Relaxed surfaces of Cd2Ta2O7 (Fd-3m)

Miller indices refer to the conventional cell with roughly a = 10.4 Å. A slab's termination, or an adsorbate's site, needn't be the most stable one. Unless it was free, the lattice is the bulk crystal's, which may come from another functional.

A (110) slab (12 Cd, 42 O and 12 Ta atoms), relaxed in r2SCAN:
66
Lattice="7.3475 0 0 0 10.391 0 0 0 26.76" pbc="T T F"
O 0.291 1.533 7.367
O 3.382 1.533 7.367
Cd 5.511 1.848 7.764
Ta 1.837 2.435 7.946
O 0.545 4.028 8.186
O 3.129 4.028 8.186
O 5.511 5.085 9.25
O 1.837 5.952 9.611
O 1.837 1.91 9.724
Ta 0.076 5.074 9.662
Ta 3.598 5.074 9.662
O 5.511 8.63 9.711
Cd 3.724 10.232 9.826
Cd 7.298 10.232 9.826
O 5.511 1.186 9.865
O 1.837 9.292 9.996
O 0.329 3.84 11.011
O 3.344 3.84 11.011
O 4.021 6.526 11.016
O 7.001 6.526 11.016
Ta 5.511 7.739 11.333
Cd 1.837 7.72 11.462
Ta 1.837 2.508 11.623
Cd 5.511 2.463 11.68
O 0.421 1.34 12.002
O 3.253 1.34 12.002
O 4.123 9.071 11.989
O 6.899 9.071 11.989
O 5.511 0.745 13.38
O 1.837 3.387 13.38
O 5.511 3.92 13.38
Cd 3.791 5.425 13.38
Cd 7.231 5.425 13.38
O 1.837 6.517 13.38
O 5.511 7.045 13.38
O 1.837 9.77 13.38
Ta 3.705 10.256 13.38
Ta 7.316 10.256 13.38
O 0.421 1.34 14.758
O 3.253 1.34 14.758
O 4.123 9.071 14.771
O 6.899 9.071 14.771
Ta 1.837 2.508 15.137
Cd 5.511 2.463 15.08
Cd 1.837 7.72 15.298
Ta 5.511 7.739 15.427
O 0.329 3.84 15.749
O 3.344 3.84 15.749
O 4.021 6.526 15.744
O 7.001 6.526 15.744
O 1.837 9.292 16.764
O 5.511 1.186 16.895
Cd 3.724 10.232 16.934
Cd 7.298 10.232 16.934
O 1.837 1.91 17.036
O 5.511 8.63 17.049
Ta 0.076 5.074 17.098
Ta 3.598 5.074 17.098
O 1.837 5.952 17.149
O 5.511 5.085 17.51
O 0.545 4.028 18.574
O 3.129 4.028 18.574
Ta 1.837 2.435 18.814
Cd 5.511 1.848 18.996
O 0.291 1.533 19.393
O 3.382 1.533 19.393

A (331) slab (20 Cd, 70 O and 20 Ta atoms), relaxed in r2SCAN with the first 44 atoms held:
110
Lattice="7.3475 0 0 3.6738 16.0135 0 0 0 26.6832" pbc="T T F"
O 1.837 6.587 11.162
Ta 3.674 5.9 11.324
Ta 7.348 5.9 11.324
Cd 5.511 13.906 11.324
Ta 9.184 13.906 11.324
O 5.511 5.213 11.486
O 3.254 12.738 12.03
O 7.767 12.738 12.03
O 1.837 2.684 12.082
O 5.511 2.107 12.218
O 4.093 7.489 12.405
O 6.928 7.489 12.405
Cd 3.674 0.843 12.516
Cd 7.348 0.843 12.516
Ta 5.511 8.85 12.516
Cd 9.184 8.85 12.516
O 4.093 10.21 12.626
O 6.928 10.21 12.626
O 5.511 15.592 12.814
O 9.184 15.015 12.95
O 3.254 4.961 13.001
O 7.767 4.961 13.001
O 5.511 12.486 13.546
Ta 1.837 3.793 13.708
Cd 5.511 3.793 13.708
Ta 3.674 11.799 13.708
Ta 7.348 11.799 13.708
O 9.184 11.112 13.87
O 3.254 2.625 14.414
O 7.767 2.625 14.414
O 5.511 8.584 14.465
O 1.837 8.007 14.602
O 3.254 13.389 14.789
O 7.767 13.389 14.789
Cd 3.674 6.743 14.9
Cd 7.348 6.743 14.9
Cd 5.511 14.749 14.9
Ta 9.184 14.749 14.9
O 4.093 0.096 15.01
O 6.928 0.096 15.01
O 5.511 5.478 15.198
O 1.837 4.901 15.334
O 4.093 10.86 15.385
O 6.928 10.86 15.385
O 3.225 12.05 7.247
O 7.528 12.048 7.565
O 1.841 6.209 7.747
Cd 5.343 12.146 7.68
O 7.903 14.678 7.664
Ta 9.11 13.053 7.802
O 10.463 14.6 7.818
Cd 3.58 5.031 8.011
Cd 7.441 5.04 8.013
O 1.833 3.239 8.174
O 5.511 4.17 8.234
O 7.007 9.072 8.286
O 4.04 9.178 8.331
O 5.512 15.873 8.515
O 5.524 0.807 8.694
Cd 9.178 8.058 8.839
Ta 7.421 16.005 8.921
Ta 5.504 8.249 9.025
Ta 10.959 15.998 8.96
O 4.189 6.821 9.668
O 6.819 6.805 9.681
O 9.23 12.808 9.675
Cd 7.352 10.844 9.879
O 5.457 12.157 9.929
O 0.365 1.57 10.046
O 3.323 1.566 10.006
Ta 1.836 2.926 9.971
Cd 5.515 3.06 10.123
Cd 3.647 10.827 10.101
O 3.237 4.28 10.332
O 7.789 4.28 10.329
O 9.159 9.719 10.464
O 7.691 14.981 10.494
O 5.536 9.256 10.605
O 10.684 15.018 10.562
O 5.448 2.454 15.867
Cd 9.192 9.761 15.914
Ta 3.61 1.642 16.135
Ta 7.28 1.668 16.109
Ta 5.584 9.777 16.215
O 1.776 1.064 16.334
O 8.58 6.681 16.861
O 4.118 8.333 16.886
O 5.534 13.72 16.877
O 9.187 14.422 16.857
Cd 5.28 4.351 17.015
O 7.597 3.524 17.091
O 6.996 8.603 17.121
O 3.081 3.383 17.212
Ta 1.691 4.689 17.226
Cd 3.703 12.448 17.179
Cd 7.359 12.524 17.178
O 9.168 11.416 17.274
O 4.213 0.847 17.728
O 6.734 0.908 17.745
O 5.362 10.824 17.7
O 3.616 5.752 17.961
Ta 7.779 7.357 18.413
Ta 9.192 15.443 18.418
Ta 3.953 7.47 18.478
Cd 5.528 14.976 18.691
O 8.002 5.526 18.854
O 5.74 7.377 19.096
O 2.148 7.971 19.133
O 7.646 14.731 19.23
O 3.41 14.756 19.209

A (311) slab (16 Cd, 56 O and 16 Ta atoms), relaxed in r2SCAN with the first 38 atoms held:
88
Lattice="7.3475 0 0 -3.6738 12.1845 0 0 0 28.6408" pbc="T T F"
O 1.837 0.301 11.724
O -0.419 1.836 11.792
O 4.093 1.836 11.792
O 1.837 8.308 11.971
O 5.511 4.13 12.217
Ta 0 0 12.362
Ta 3.674 0 12.362
Ta -1.837 6.092 12.362
Cd 1.837 6.092 12.362
O -1.837 8.055 12.507
O 1.837 3.877 12.754
O -0.419 10.348 12.933
O 4.093 10.348 12.933
O 1.837 11.884 13.001
O -0.419 5.918 13.716
O 4.093 5.918 13.716
Cd 0 3.323 13.929
Cd 3.674 3.323 13.929
Ta -1.837 9.415 13.929
Cd 1.837 9.415 13.929
O 0.419 0.728 14.142
O 3.254 0.728 14.142
O 1.837 6.947 14.857
O -0.419 8.482 14.925
O 4.093 8.482 14.925
O 5.511 2.769 15.104
O -1.837 10.776 15.35
Ta 1.837 0.554 15.495
Cd 5.511 0.554 15.495
Ta 0 6.646 15.495
Ta 3.674 6.646 15.495
O 1.837 2.516 15.64
O 1.837 10.523 15.887
O 0.419 4.81 16.066
O 3.254 4.81 16.066
O -1.837 6.345 16.134
O 0.419 0.379 16.849
O 3.254 0.379 16.849
O -0.147 4.081 7.526
O 2.768 11.953 7.688
Cd -0.105 1.851 7.911
O 5.273 5.85 8.467
Ta -0.185 5.217 8.934
O 1.77 5.701 8.935
O 1.642 1.453 9.074
O 1.693 9.616 9.201
Ta 1.937 11.434 9.248
Ta 3.652 5.476 9.337
O 5.479 1.478 9.402
Cd -1.832 11.574 9.433
O 3.917 3.767 9.861
O -1.864 9.52 9.903
O -0.304 3.764 10.05
O 0.373 11.649 10.48
O 3.296 11.471 10.551
Ta 5.503 2.671 10.824
O -0.616 6.267 10.773
Cd 0.012 8.862 10.752
Cd 1.825 2.59 10.889
Cd 3.667 8.947 10.885
O 3.869 6.316 10.96
Cd 3.702 10.003 17.044
Ta 1.757 3.823 17.129
Cd 5.548 3.868 17.077
Cd -0.108 10.223 17.078
O 0.462 7.245 17.272
O 3.231 7.553 17.26
O 3.288 2.925 17.947
O 0.422 2.811 17.975
O -1.85 9.38 18.183
Cd -1.718 7.26 18.416
O 1.785 5.228 18.535
Ta 0.027 0.886 18.606
O 5.565 1.497 18.573
Ta 2.028 7.122 18.634
O 5.504 5.202 18.751
Ta 3.627 1.422 19.138
O 3.369 11.272 19.073
O 1.13 8.735 19.269
O 1.716 1.014 19.482
O 0.422 11.724 19.598
Cd 3.873 4.663 19.957
O 3.254 6.908 19.994
O 3.834 2.545 20.536
Cd -2.824 10.067 20.491
Ta 0.798 10.132 20.52
O -0.83 9.76 21.321
O 2.331 10.148 21.492
